Relaxed structures from a DFT study of interstitial H in amorphous In-Ga-Zn oxide (In:Ga:Zn = 1:3:6)

They can include metastable forms and reference structures, such as a clean host or a free molecule. Learned potentials proposed many of the starting structures, and made any amorphous part.

A periodic cell (Ga21HIn7O84Zn42, charge +1), relaxed in HSE06:
155
Lattice="12.533 0 0 0 12.533 0 0 0 12.533" pbc="T T T"
Zn 12.175 8.655 0.059
Ga 5.649 9.846 0.131
Zn 8.043 0.555 0.243
Zn 10.68 2.524 0.243
Ga 12.364 5.51 0.207
Zn 9.82 10.357 0.336
O 1.623 5.132 0.374
In 8.3 4.434 0.532
Zn 2.695 11.107 0.587
O 6.249 4.834 0.752
O 3.798 7.489 0.886
O 8.239 9.444 0.941
O 11.694 10.452 0.876
O 8.714 2.384 1.077
O 11.418 4.2 1.073
O 12.014 7.06 1.232
O 11.575 1.113 1.298
Zn 4.78 0.845 1.603
Zn 2.687 6.087 1.594
O 1.902 9.676 1.643
O 6.723 0.39 1.778
O 5.114 10.112 1.857
O 3.036 12.512 1.905
O 8.837 5.556 2.228
Zn 10.422 6.584 2.255
Zn 5.525 4.231 2.393
H 3.574 2.856 2.532
Zn 0.24 10.339 2.474
In 3.498 8.867 2.632
Zn 8.045 1.536 2.712
O 4.458 2.516 2.731
Zn 8.118 8.814 2.715
Zn 12.14 4.006 2.875
O 4.001 5.299 2.925
Zn 6.123 11.412 2.875
Ga 11.396 0.771 3.045
Zn 0.297 7.343 3.079
O 9.922 8.252 3.148
O 9.641 0.157 3.313
O 2.102 6.942 3.315
O 0.236 12.102 3.36
Ga 2.073 12.341 3.447
O 11.662 5.824 3.67
O 1.357 3.944 3.77
O 7.521 10.411 3.842
O 11.388 2.433 3.921
Ga 8.111 5.821 3.908
O 7.271 7.49 3.914
O 6.526 4.877 3.981
O 12.524 9.093 3.958
Ga 2.536 5.271 4.135
Zn 5.316 6.463 4.084
O 5.154 0.169 4.27
O 4.555 8.267 4.255
O 7.854 2.323 4.412
O 2.598 10.807 4.381
Ga 8.99 11.416 4.423
O 2.382 1.311 4.461
Ga 4.151 1.692 4.513
Ga 10.791 8.835 4.598
Zn 9.688 2.539 4.763
Zn 0.953 2.587 5.107
O 9.307 5.322 5.331
In 6.442 8.942 5.296
Zn 6.58 3.407 5.353
Ga 11.157 5.825 5.422
Zn 1.252 9.77 5.352
O 10.111 10.327 5.403
O 4.703 2.996 5.631
Zn 3.822 11.382 5.715
Zn 6.417 12.452 5.701
O 3.256 5.492 5.785
O 11.136 7.596 5.924
Zn 3.611 7.458 6.006
O 8.324 12.148 5.97
O 5.537 10.669 6.141
O 5.584 7.205 6.274
O 12.509 1.303 6.358
O 11.909 4.612 6.5
O 2.205 8.548 6.516
O 9.509 2.739 6.731
O 1.948 3.262 6.934
Ga 3.697 3.918 6.939
O 7.106 4.551 6.882
O 7.807 9.321 6.878
O 0.22 10.494 6.945
O 3.483 0.289 6.967
Ga 8.924 4.493 7.028
Zn 11.435 2.742 7.198
Ga 9.244 10.683 7.231
O 6.408 1.074 7.284
Zn 11.653 8.748 7.343
Ga 12.175 12.233 7.31
Zn 1.924 1.358 7.433
Ga 6.085 5.964 7.462
In 8.483 0.926 7.621
O 10.4 12.18 7.768
Zn 0.786 4.596 7.904
Zn 6.441 10.525 7.88
Ga 4.767 0.981 8.08
O 4.565 5.17 8.142
Zn 1.642 9.242 8.143
O 10.049 9.31 8.284
Zn 8.36 8.294 8.426
O 4.159 2.64 8.481
O 7.989 11.488 8.594
O 0.723 0.46 8.719
O 9.419 5.181 8.678
O 12.017 3.422 8.918
O 7.039 6.771 8.867
O 0 8.338 9.021
O 5.209 9.658 9.003
O 1.604 5.828 9.16
O 9.223 1.639 9.35
O 2.354 10.358 9.439
Zn 3.458 6.044 9.521
Zn 5.113 3.748 9.691
O 4.695 12.433 9.658
Ga 7.993 5.469 9.839
O 7.027 3.908 9.879
Ga 4.049 10.654 9.932
Zn 0.23 2.02 9.994
Zn 10.777 4.407 10.019
Zn 5.951 8.246 10.044
Zn 11.042 9.477 9.975
Zn 1.015 11.542 9.998
Zn 10.325 0.171 10.057
Ga 0.496 6.944 10.125
O 7.864 9.021 10.163
O 11.67 11.244 10.443
Ga 8.188 2.588 10.466
Zn 7.968 10.963 10.487
O 4.23 7.404 10.571
O 1.809 2.543 10.91
O 11.848 5.768 10.976
O 4.181 4.772 11.064
Ga 5.622 0.334 11.206
O 11.404 1.403 11.217
O 7.08 1.401 11.268
O 9.432 3.659 11.355
Zn 2.441 4.146 11.523
O 1.116 7.961 11.529
O 8.211 6.064 11.557
O 10.404 8.739 11.65
O 6.402 11.251 11.7
Zn 2.613 1.148 11.789
Zn 2.946 8.364 11.794
O 3.926 10.153 11.781
O 9.234 11.889 11.769
In 8.414 8.068 11.928
O 1.532 12.101 11.865
O 6.237 8.153 12.15
O 4.41 1.112 12.278
In 5.16 6.302 12.264
In 12.027 12.282 12.372

A periodic cell (Ga21HIn7O84Zn42, charge +1), relaxed in r2SCAN:
155
Lattice="12.533 0 0 0 12.533 0 0 0 12.533" pbc="T T T"
Zn 12.205 8.665 0.062
Zn 10.631 2.525 0.193
Ga 12.346 5.496 0.209
Ga 5.679 9.839 0.159
Zn 8.116 0.576 0.334
O 1.594 5.063 0.428
Zn 9.817 10.332 0.372
In 8.285 4.482 0.545
Zn 2.691 11.109 0.551
O 6.245 4.949 0.781
O 3.765 7.506 0.881
O 8.204 9.458 0.935
O 11.695 10.435 0.895
O 11.348 4.192 1.045
O 8.506 2.466 1.18
O 12.016 7.059 1.234
O 11.364 1.077 1.286
Zn 4.774 0.958 1.492
Zn 2.663 6.104 1.569
O 1.894 9.672 1.603
O 6.704 0.302 1.698
O 3.12 12.506 1.836
O 5.159 10.062 1.897
O 8.862 5.612 2.249
Zn 10.401 6.688 2.237
Zn 5.486 4.231 2.362
Zn 0.275 10.359 2.471
In 3.493 8.896 2.64
Zn 7.327 1.894 2.661
O 5.109 2.41 2.747
Zn 8.108 8.873 2.723
Zn 11.842 4.028 2.89
O 3.996 5.327 2.935
Zn 6.07 11.45 2.9
Ga 11.489 0.798 3.054
H 1.915 3.382 3.144
Zn 0.276 7.38 3.073
O 9.946 8.349 3.136
O 2.084 6.986 3.303
O 0.345 12.153 3.27
Ga 2.177 12.391 3.393
O 9.833 0.291 3.701
O 1.393 3.997 3.685
O 11.656 5.833 3.667
O 7.542 10.469 3.848
Ga 8.127 5.859 3.929
O 7.293 7.545 3.923
O 11.493 2.457 3.968
O 6.541 4.923 3.99
Zn 5.379 6.521 4.033
O 0.018 9.13 3.968
O 2.434 1.498 4.232
Ga 2.607 5.407 4.17
O 5.068 0.109 4.313
Ga 4.264 1.808 4.299
O 4.548 8.27 4.277
O 2.62 10.834 4.344
O 7.686 2.182 4.482
Ga 9.003 11.433 4.494
Ga 10.814 8.869 4.62
Zn 9.586 2.086 4.692
Zn 0.899 2.511 5.133
In 6.45 8.982 5.321
Zn 6.538 3.439 5.354
O 9.294 5.394 5.372
Ga 11.147 5.829 5.435
Zn 1.295 9.803 5.356
O 10.116 10.322 5.474
O 4.654 3.037 5.596
Zn 3.858 11.437 5.676
Zn 6.42 12.525 5.674
O 3.145 5.527 5.873
O 11.183 7.602 5.92
O 8.296 12.128 6.044
Zn 3.658 7.492 6.059
O 5.55 10.698 6.17
O 5.599 7.2 6.283
O 12.487 1.241 6.354
O 11.955 4.563 6.417
O 2.215 8.553 6.515
O 9.495 2.672 6.634
O 1.903 3.221 6.877
Ga 3.663 3.891 6.934
O 7.09 4.507 6.91
O 7.802 9.329 6.923
O 3.409 0.237 7.004
Ga 8.917 4.426 6.981
O 0.24 10.472 6.957
Zn 11.397 2.714 7.143
O 6.362 1.09 7.3
Ga 9.234 10.677 7.287
Ga 12.175 12.197 7.336
Zn 11.668 8.749 7.356
Zn 1.912 1.356 7.485
Ga 6.084 5.943 7.467
In 8.436 0.942 7.658
O 10.406 12.164 7.837
Zn 0.772 4.581 7.87
Zn 6.435 10.565 7.913
Ga 4.715 0.952 8.078
O 4.557 5.143 8.139
Zn 1.665 9.226 8.154
O 10.054 9.282 8.308
Zn 8.355 8.275 8.444
O 4.089 2.62 8.478
O 0.719 0.435 8.744
O 9.41 5.089 8.659
O 7.986 11.505 8.653
O 11.996 3.398 8.861
O 7.038 6.757 8.876
O 0.006 8.323 9.036
O 5.189 9.628 8.973
O 1.591 5.788 9.14
O 9.261 1.698 9.333
Zn 3.443 6.039 9.504
O 2.338 10.286 9.516
Zn 5.082 3.716 9.685
O 4.69 12.404 9.653
Ga 7.99 5.436 9.816
O 6.996 3.886 9.933
Ga 4.054 10.628 9.941
Zn 10.342 0.166 9.989
Zn 0.212 2.018 9.965
Zn 10.766 4.346 10.011
Zn 5.953 8.254 10.046
Zn 11.035 9.445 9.998
Zn 1.01 11.509 10.015
Ga 0.488 6.907 10.118
O 7.872 9.032 10.17
O 11.661 11.218 10.436
Ga 8.184 2.568 10.49
O 4.204 7.416 10.544
Zn 8.015 10.976 10.542
O 1.789 2.549 10.869
O 4.151 4.764 11.048
O 11.843 5.716 10.967
Ga 5.653 0.308 11.195
O 11.395 1.401 11.189
O 7.155 1.311 11.268
O 9.452 3.607 11.393
Zn 2.42 4.136 11.526
O 8.271 6.041 11.527
O 1.114 7.89 11.552
Zn 2.616 1.133 11.707
O 10.413 8.722 11.683
O 6.4 11.21 11.674
Zn 2.927 8.388 11.778
O 3.936 10.145 11.8
O 9.286 11.902 11.828
In 8.409 8.05 11.931
O 1.502 12.116 11.871
O 6.233 8.142 12.133
O 4.421 1.196 12.166
In 5.119 6.314 12.242
In 11.963 12.269 12.36

A periodic cell (Ga21HIn7O84Zn42, charge +1), relaxed in HSE06:
155
Lattice="12.533 0 0 0 12.533 0 0 0 12.533" pbc="T T T"
Zn 12.183 8.646 0.06
Ga 5.652 9.837 0.139
Zn 10.629 2.529 0.198
Ga 12.353 5.491 0.209
Zn 8.1 0.579 0.325
Zn 9.825 10.325 0.344
O 1.6 5.072 0.414
In 8.264 4.49 0.535
Zn 2.694 11.11 0.568
O 6.234 4.96 0.759
O 3.765 7.491 0.866
O 8.242 9.416 0.934
O 11.701 10.429 0.891
O 11.378 4.179 1.048
O 8.483 2.485 1.163
O 12.019 7.046 1.238
O 11.309 1.046 1.285
Zn 4.779 0.973 1.493
Zn 2.664 6.094 1.572
O 1.924 9.676 1.634
O 6.702 0.3 1.701
O 3.127 12.517 1.841
O 5.158 10.056 1.88
O 8.857 5.606 2.236
Zn 10.411 6.662 2.248
Zn 5.482 4.249 2.353
Zn 0.286 10.361 2.47
In 3.522 8.862 2.609
Zn 7.327 1.898 2.655
O 5.117 2.425 2.745
Zn 8.127 8.868 2.73
Zn 11.871 4.019 2.893
O 4 5.335 2.939
Zn 6.08 11.438 2.891
Ga 11.484 0.794 3.048
Zn 0.275 7.379 3.085
H 1.935 3.345 3.183
O 9.943 8.305 3.167
O 0.355 12.171 3.228
O 2.079 6.966 3.297
Ga 2.181 12.409 3.393
O 9.851 0.277 3.729
O 1.41 3.988 3.681
O 11.666 5.82 3.677
O 7.553 10.467 3.844
Ga 8.132 5.863 3.919
O 7.291 7.543 3.931
O 11.507 2.444 3.964
O 6.554 4.926 3.975
O 0.009 9.133 3.968
Zn 5.388 6.517 4.056
O 2.446 1.522 4.212
Ga 2.61 5.399 4.164
O 5.079 0.122 4.312
Ga 4.276 1.815 4.292
O 4.545 8.272 4.262
O 2.593 10.888 4.383
O 7.696 2.186 4.475
Ga 9.005 11.425 4.507
Ga 10.816 8.859 4.629
Zn 9.591 2.065 4.71
Zn 0.902 2.502 5.139
Zn 6.546 3.448 5.338
In 6.451 8.976 5.318
O 9.294 5.396 5.368
Ga 11.145 5.824 5.438
Zn 1.288 9.817 5.36
O 10.107 10.304 5.477
O 4.663 3.036 5.594
Zn 3.867 11.454 5.682
Zn 6.424 12.528 5.679
O 3.153 5.525 5.859
O 11.198 7.594 5.92
Zn 3.641 7.496 6.04
O 5.557 10.691 6.149
O 8.303 12.127 6.051
O 5.593 7.197 6.266
O 12.493 1.241 6.372
O 11.943 4.566 6.432
O 2.222 8.577 6.519
O 9.493 2.67 6.646
O 1.912 3.224 6.883
Ga 3.671 3.886 6.929
O 7.096 4.522 6.894
O 7.798 9.324 6.914
O 3.418 0.25 7.015
Ga 8.916 4.425 6.976
O 0.224 10.477 6.965
Zn 11.395 2.718 7.159
O 6.371 1.067 7.319
Ga 9.233 10.674 7.291
Zn 11.657 8.744 7.36
Ga 12.168 12.2 7.353
Zn 1.908 1.351 7.489
Ga 6.083 5.947 7.453
In 8.437 0.925 7.671
O 10.401 12.161 7.841
Zn 0.772 4.577 7.877
Zn 6.434 10.56 7.895
Ga 4.72 0.961 8.084
O 4.559 5.149 8.124
Zn 1.646 9.246 8.153
O 10.048 9.281 8.307
Zn 8.35 8.277 8.438
O 4.107 2.631 8.472
O 7.987 11.492 8.647
O 9.401 5.093 8.652
O 0.712 0.438 8.753
O 11.996 3.401 8.876
O 7.034 6.752 8.863
O 0.004 8.32 9.033
O 5.193 9.651 8.984
O 1.588 5.799 9.141
O 9.243 1.685 9.341
Zn 3.444 6.036 9.492
O 2.339 10.316 9.5
Zn 5.088 3.731 9.681
O 4.686 12.416 9.659
Ga 7.984 5.437 9.809
O 7.002 3.888 9.925
Ga 4.049 10.644 9.936
Zn 10.33 0.164 10.022
Zn 0.211 2.022 9.984
Zn 10.761 4.364 10.009
Zn 5.947 8.258 10.036
Zn 11.041 9.45 9.991
Zn 1.008 11.522 10.034
Ga 0.487 6.91 10.12
O 7.866 9.02 10.168
Ga 8.181 2.572 10.491
O 4.206 7.412 10.537
Zn 7.985 10.965 10.537
O 11.661 11.218 10.457
O 1.784 2.545 10.896
O 4.152 4.777 11.041
O 11.848 5.722 10.972
Ga 5.644 0.317 11.198
O 11.398 1.394 11.206
O 7.143 1.319 11.262
O 9.44 3.616 11.393
Zn 2.43 4.135 11.525
O 8.265 6.046 11.517
O 1.107 7.903 11.542
Zn 2.605 1.137 11.748
O 10.406 8.711 11.664
O 6.377 11.214 11.673
Zn 2.926 8.38 11.763
O 3.921 10.146 11.79
O 9.261 11.89 11.814
In 8.405 8.046 11.919
O 1.494 12.119 11.896
O 6.227 8.148 12.125
O 4.418 1.203 12.17
In 5.119 6.324 12.227
In 11.967 12.267 12.373

A periodic cell (Ga21HIn7O84Zn42, charge +1), relaxed in r2SCAN:
155
Lattice="12.533 0 0 0 12.533 0 0 0 12.533" pbc="T T T"
Zn 12.186 8.662 0.061
Zn 10.725 2.56 0.174
Ga 12.365 5.506 0.224
Ga 5.684 9.836 0.154
Zn 8.149 0.598 0.34
O 1.628 5.114 0.421
Zn 9.799 10.338 0.395
Zn 2.692 11.114 0.547
In 8.279 4.473 0.558
O 6.234 4.947 0.795
O 3.765 7.469 0.934
O 8.178 9.468 0.936
O 11.684 10.432 0.882
O 11.412 4.187 1.081
O 11.317 1.052 1.247
O 8.453 2.471 1.198
O 12.004 7.066 1.233
Zn 4.79 0.927 1.446
O 1.902 9.672 1.596
O 6.7 0.274 1.674
Zn 2.705 6.037 1.662
O 3.131 12.502 1.847
O 5.15 10.044 1.888
O 8.826 5.625 2.246
Zn 10.384 6.679 2.241
Zn 5.475 4.24 2.365
Zn 0.263 10.346 2.453
Zn 7.303 1.872 2.656
O 5.125 2.394 2.719
Zn 8.079 8.847 2.716
In 3.482 8.892 2.665
Zn 12.045 4.045 2.919
Zn 6.093 11.415 2.872
Ga 11.462 0.796 3.017
O 3.983 5.255 3.081
Zn 0.281 7.365 3.068
O 9.925 8.366 3.116
O 0.331 12.152 3.232
O 2.085 6.969 3.346
Ga 2.157 12.348 3.386
O 9.803 0.248 3.637
O 11.603 5.88 3.662
O 11.411 2.439 3.921
O 1.246 4.02 3.862
Ga 8.097 5.85 3.93
O 7.249 7.521 3.91
O 7.53 10.444 3.86
O 6.535 4.862 4.044
O 0.014 9.126 3.952
Zn 5.335 6.491 4.088
Ga 4.256 1.709 4.191
Ga 2.439 5.321 4.215
O 5.106 0.072 4.297
O 2.476 1.372 4.34
O 4.541 8.281 4.303
O 2.626 10.793 4.337
O 7.672 2.071 4.495
Ga 9.004 11.412 4.477
Zn 9.589 2.084 4.64
Ga 10.808 8.87 4.598
H 4.48 3.946 4.871
Zn 0.943 2.522 5.03
In 6.44 8.976 5.324
Zn 1.291 9.764 5.349
Zn 6.713 3.388 5.427
O 9.258 5.419 5.381
Ga 11.117 5.857 5.422
O 4.621 3.171 5.454
O 10.124 10.321 5.467
Zn 3.855 11.431 5.667
Zn 6.45 12.491 5.662
O 3.239 5.486 5.852
O 11.164 7.628 5.919
O 8.317 12.108 6.044
Zn 3.65 7.473 6.051
O 5.545 10.702 6.187
O 0.009 1.267 6.312
O 5.609 7.17 6.274
O 11.809 4.641 6.538
O 2.192 8.509 6.52
O 9.491 2.68 6.61
O 7.798 9.327 6.922
O 0.246 10.479 6.935
O 3.449 0.285 6.963
O 1.901 3.263 6.957
Ga 8.976 4.449 7.005
O 7.119 4.488 6.964
Zn 11.416 2.716 7.095
Ga 3.604 3.97 7.072
O 6.37 1.175 7.212
Zn 11.66 8.77 7.348
Ga 9.233 10.694 7.27
Ga 12.187 12.209 7.297
Zn 1.902 1.35 7.4
Ga 6.106 5.945 7.484
In 8.444 0.965 7.632
O 10.419 12.193 7.809
Zn 0.706 4.602 7.903
Zn 6.44 10.548 7.926
Ga 4.752 0.955 8.059
O 4.566 5.198 8.197
Zn 1.661 9.213 8.154
O 10.05 9.312 8.305
O 4.197 2.662 8.427
Zn 8.363 8.289 8.449
O 7.979 11.529 8.642
O 0.736 0.433 8.703
O 9.425 5.102 8.693
O 11.977 3.367 8.857
O 7.051 6.763 8.89
O 12.527 8.337 9.034
O 5.187 9.605 8.97
O 1.583 5.818 9.127
O 9.258 1.708 9.322
O 2.353 10.323 9.467
Zn 3.416 6.058 9.563
O 4.734 12.397 9.614
Zn 5.107 3.738 9.726
Ga 8.003 5.446 9.84
Zn 10.379 0.2 9.945
Zn 0.263 2.012 9.931
Ga 4.063 10.617 9.938
O 7.016 3.895 9.975
Zn 10.783 4.335 10.022
Zn 11.027 9.457 9.997
Zn 1.012 11.516 9.992
Ga 0.48 6.924 10.123
Zn 5.952 8.247 10.06
O 7.874 9.042 10.172
O 11.662 11.232 10.406
Ga 8.206 2.568 10.506
Zn 8.04 10.99 10.536
O 4.191 7.428 10.588
O 1.857 2.554 10.802
O 11.86 5.711 10.975
O 4.15 4.762 11.069
Ga 5.675 0.298 11.175
O 11.441 1.414 11.16
O 7.169 1.307 11.268
O 9.477 3.595 11.422
O 1.104 7.923 11.544
Zn 2.421 4.118 11.57
O 8.284 6.04 11.551
O 6.397 11.193 11.644
Zn 2.611 1.119 11.682
O 10.401 8.733 11.678
Zn 2.916 8.378 11.849
O 3.932 10.142 11.796
O 9.299 11.907 11.832
In 8.409 8.055 11.935
O 1.497 12.112 11.861
O 4.421 1.175 12.132
O 6.235 8.135 12.135
In 5.112 6.317 12.262
In 11.944 12.257 12.333

A periodic cell (Ga21HIn7O84Zn42, charge +1), relaxed in HSE06:
155
Lattice="12.533 0 0 0 12.533 0 0 0 12.533" pbc="T T T"
Zn 12.165 8.643 0.06
Ga 5.657 9.834 0.137
Zn 10.718 2.558 0.184
Ga 12.37 5.5 0.224
Zn 8.13 0.599 0.326
O 1.629 5.12 0.414
Zn 9.81 10.336 0.357
In 8.26 4.481 0.548
Zn 2.697 11.117 0.563
O 6.224 4.959 0.776
O 3.766 7.46 0.924
O 8.218 9.433 0.933
O 11.692 10.428 0.876
O 11.436 4.174 1.08
O 11.266 1.017 1.246
O 8.436 2.487 1.177
O 12.007 7.053 1.238
Zn 4.796 0.942 1.448
O 1.929 9.677 1.623
O 6.701 0.274 1.678
Zn 2.7 6.037 1.662
O 5.15 10.042 1.874
O 3.142 12.51 1.856
O 8.821 5.618 2.235
Zn 10.395 6.652 2.254
Zn 5.468 4.25 2.353
Zn 0.273 10.346 2.452
Zn 7.313 1.872 2.65
In 3.507 8.87 2.642
O 5.131 2.404 2.72
Zn 8.1 8.847 2.722
Zn 12.058 4.034 2.923
Zn 6.101 11.407 2.868
Ga 11.459 0.786 3.012
O 3.984 5.261 3.074
Zn 0.279 7.361 3.083
O 9.922 8.322 3.149
O 0.344 12.165 3.195
O 2.082 6.953 3.344
Ga 2.165 12.356 3.389
O 9.822 0.233 3.668
O 11.611 5.866 3.675
O 11.427 2.421 3.915
O 1.261 4.013 3.859
Ga 8.102 5.857 3.92
O 7.247 7.522 3.914
O 7.538 10.442 3.859
O 6.542 4.873 4.024
O 0.005 9.128 3.952
Zn 5.339 6.49 4.093
Ga 4.267 1.712 4.187
Ga 2.447 5.313 4.208
O 5.119 0.084 4.3
O 2.491 1.379 4.336
O 4.54 8.28 4.288
O 2.608 10.828 4.367
O 7.693 2.092 4.482
Ga 9.005 11.403 4.491
Ga 10.809 8.859 4.608
Zn 9.605 2.067 4.659
H 4.48 3.947 4.873
Zn 0.948 2.513 5.024
In 6.442 8.966 5.321
O 4.628 3.174 5.448
Zn 6.72 3.408 5.398
O 9.257 5.419 5.377
Ga 11.114 5.853 5.428
Zn 1.285 9.774 5.353
O 10.113 10.303 5.471
Zn 3.86 11.446 5.675
Zn 6.449 12.482 5.678
O 3.25 5.48 5.838
O 11.176 7.62 5.921
Zn 3.636 7.476 6.032
O 8.32 12.107 6.049
O 5.549 10.688 6.168
O 0.011 1.268 6.327
O 5.604 7.174 6.266
O 11.805 4.643 6.545
O 2.199 8.529 6.524
O 9.49 2.677 6.625
O 7.12 4.501 6.945
O 7.794 9.32 6.913
O 0.233 10.486 6.943
O 3.456 0.293 6.978
O 1.912 3.268 6.968
Ga 8.972 4.446 7.001
Zn 11.416 2.723 7.112
Ga 3.613 3.967 7.066
O 6.38 1.145 7.237
Ga 9.232 10.69 7.276
Ga 12.18 12.214 7.313
Zn 1.899 1.35 7.403
Zn 11.65 8.767 7.352
Ga 6.104 5.949 7.472
In 8.448 0.947 7.643
O 10.413 12.188 7.812
Zn 0.71 4.6 7.908
Zn 6.438 10.536 7.909
Ga 4.756 0.963 8.068
O 4.567 5.203 8.183
Zn 1.645 9.233 8.153
O 10.044 9.311 8.306
O 4.215 2.67 8.42
Zn 8.36 8.288 8.443
O 7.979 11.515 8.634
O 0.728 0.44 8.711
O 9.415 5.106 8.685
O 11.978 3.375 8.872
O 7.048 6.756 8.879
O 12.526 8.335 9.031
O 5.19 9.624 8.983
O 1.582 5.83 9.132
O 9.241 1.692 9.331
O 2.353 10.348 9.455
Zn 3.421 6.058 9.551
O 4.727 12.407 9.622
Zn 5.112 3.752 9.721
Ga 7.998 5.447 9.834
Zn 0.255 2.018 9.948
Ga 4.056 10.631 9.934
Zn 10.358 0.193 9.989
O 7.021 3.897 9.965
Zn 10.777 4.355 10.021
Zn 11.038 9.463 9.99
Zn 1.013 11.532 10.006
Ga 0.479 6.928 10.125
Zn 5.946 8.249 10.052
O 7.866 9.028 10.17
O 11.666 11.233 10.429
Ga 8.202 2.572 10.505
Zn 8.005 10.976 10.528
O 4.194 7.425 10.585
O 1.843 2.556 10.835
O 11.864 5.719 10.981
O 4.153 4.776 11.063
Ga 5.665 0.305 11.177
O 11.443 1.406 11.181
O 7.154 1.317 11.26
O 9.464 3.604 11.419
O 8.277 6.047 11.542
O 1.098 7.933 11.538
Zn 2.431 4.124 11.569
O 6.377 11.198 11.648
Zn 2.603 1.132 11.718
O 10.395 8.723 11.659
Zn 2.914 8.37 11.837
O 3.919 10.143 11.788
O 9.273 11.898 11.806
In 8.404 8.054 11.925
O 1.498 12.117 11.881
O 4.42 1.179 12.136
O 6.23 8.142 12.132
In 5.112 6.328 12.252
In 11.962 12.256 12.346

A periodic cell (Ga21HIn7O84Zn42, charge -1), relaxed in r2SCAN:
155
Lattice="12.533 0 0 0 12.533 0 0 0 12.533" pbc="T T T"
Zn 10.813 2.565 0.134
Zn 12.202 8.645 0.066
Ga 12.385 5.501 0.202
Ga 5.675 9.818 0.166
Zn 8.128 0.599 0.406
O 1.652 5.144 0.371
Zn 9.767 10.264 0.474
Zn 2.647 11.058 0.53
In 8.258 4.461 0.576
O 6.204 4.932 0.764
O 3.759 7.496 0.868
O 11.664 10.394 0.89
O 8.14 9.39 0.961
O 11.445 4.18 1.066
O 8.286 2.473 1.241
O 12.047 7.05 1.239
O 11.229 1.034 1.257
Zn 4.76 0.89 1.505
Zn 2.692 6.079 1.625
O 1.883 9.631 1.585
O 6.666 0.244 1.717
O 3.04 12.518 1.775
O 5.127 10.043 1.894
O 8.773 5.814 2.121
Zn 10.397 6.746 2.218
Zn 5.452 4.221 2.355
Zn 0.269 10.343 2.445
Zn 7.198 1.879 2.731
O 5.054 2.397 2.722
In 3.472 8.865 2.669
Zn 8.097 8.785 2.757
Zn 12.086 4.08 2.917
Zn 6.075 11.389 2.929
Ga 11.469 0.844 3.045
O 4.046 5.383 2.971
Zn 0.3 7.338 3.115
O 9.999 8.464 3.066
O 0.308 12.142 3.208
O 2.128 7.023 3.33
Ga 2.144 12.36 3.369
O 9.79 0.413 3.736
O 11.561 5.899 3.668
H 9.134 3.779 3.753
O 1.338 4.115 3.783
O 7.589 10.458 3.841
O 11.667 2.45 3.921
Ga 8.203 5.691 3.909
O 6.567 4.834 3.994
Zn 5.445 6.503 4.042
O 7.333 7.457 3.964
O 0.057 9.134 3.953
Ga 2.585 5.34 4.177
O 5 0.075 4.261
O 2.434 1.375 4.319
Ga 4.219 1.798 4.277
O 4.6 8.279 4.281
O 2.632 10.795 4.301
Zn 9.394 2.34 4.482
Ga 9.01 11.499 4.5
O 7.375 1.832 4.639
Ga 10.841 8.926 4.586
Zn 0.947 2.569 4.935
In 6.489 8.979 5.327
Zn 1.327 9.776 5.347
Zn 6.512 3.395 5.389
Ga 11.11 5.9 5.447
O 10.152 10.377 5.449
O 9.242 5.631 5.53
Zn 6.459 0.176 5.565
O 4.618 2.996 5.605
Zn 3.899 11.445 5.624
O 3.243 5.538 5.854
O 11.245 7.681 5.893
Zn 3.69 7.487 6.022
O 5.598 10.73 6.129
O 8.295 12.073 6.096
O 0.027 1.246 6.324
O 5.636 7.208 6.305
O 11.815 4.653 6.523
O 2.254 8.553 6.523
O 9.476 2.69 6.56
O 1.897 3.266 6.882
Ga 3.652 3.91 6.922
O 7.106 4.464 6.933
O 7.819 9.341 6.936
O 0.271 10.48 6.94
O 3.396 0.192 7.008
Zn 11.413 2.712 7.02
Ga 8.955 4.449 6.983
O 6.343 1.036 7.349
Zn 1.892 1.355 7.328
Ga 9.233 10.704 7.282
Ga 12.214 12.211 7.297
Zn 11.669 8.8 7.351
Ga 6.112 5.927 7.457
In 8.432 0.985 7.609
O 10.444 12.199 7.807
Zn 0.739 4.571 7.858
Zn 6.451 10.656 7.878
Ga 4.679 0.932 8.086
O 4.587 5.128 8.146
Zn 1.67 9.217 8.152
O 10.058 9.309 8.306
O 4.082 2.612 8.483
Zn 8.347 8.299 8.455
O 0.759 0.422 8.721
O 9.414 5.049 8.7
O 8.03 11.525 8.69
O 11.998 3.331 8.827
O 7.052 6.743 8.883
O 12.526 8.319 9.027
O 5.228 9.664 8.957
O 1.585 5.791 9.11
O 9.258 1.728 9.299
Zn 3.439 6.024 9.481
O 2.334 10.275 9.522
Zn 5.107 3.697 9.66
O 4.676 12.395 9.67
Zn 10.427 0.216 9.835
Ga 7.986 5.412 9.825
Zn 0.3 1.997 9.924
Ga 4.058 10.617 9.934
O 7.007 3.854 9.979
Zn 10.784 4.285 9.995
Zn 5.953 8.268 10.028
Zn 11.004 9.424 10.016
Zn 1.004 11.512 10.016
Ga 0.48 6.895 10.101
O 7.893 9.035 10.192
O 11.629 11.21 10.386
Ga 8.203 2.532 10.523
O 4.191 7.416 10.513
Zn 8.061 11.002 10.583
O 4.159 4.755 11.013
O 11.854 5.684 10.954
O 11.427 1.389 11.127
O 1.724 2.506 11.063
Ga 5.65 0.286 11.21
O 7.189 1.238 11.26
O 9.475 3.552 11.452
O 8.274 6.003 11.532
O 1.097 7.902 11.52
Zn 2.471 4.096 11.554
O 10.396 8.687 11.699
O 6.393 11.178 11.667
Zn 2.916 8.365 11.78
O 3.928 10.129 11.792
Zn 2.561 1.072 11.887
In 8.39 8.009 11.942
O 1.413 12.068 11.893
O 9.302 11.869 11.953
O 6.213 8.124 12.101
O 4.413 1.18 12.174
In 5.096 6.306 12.229
In 11.824 12.22 12.327
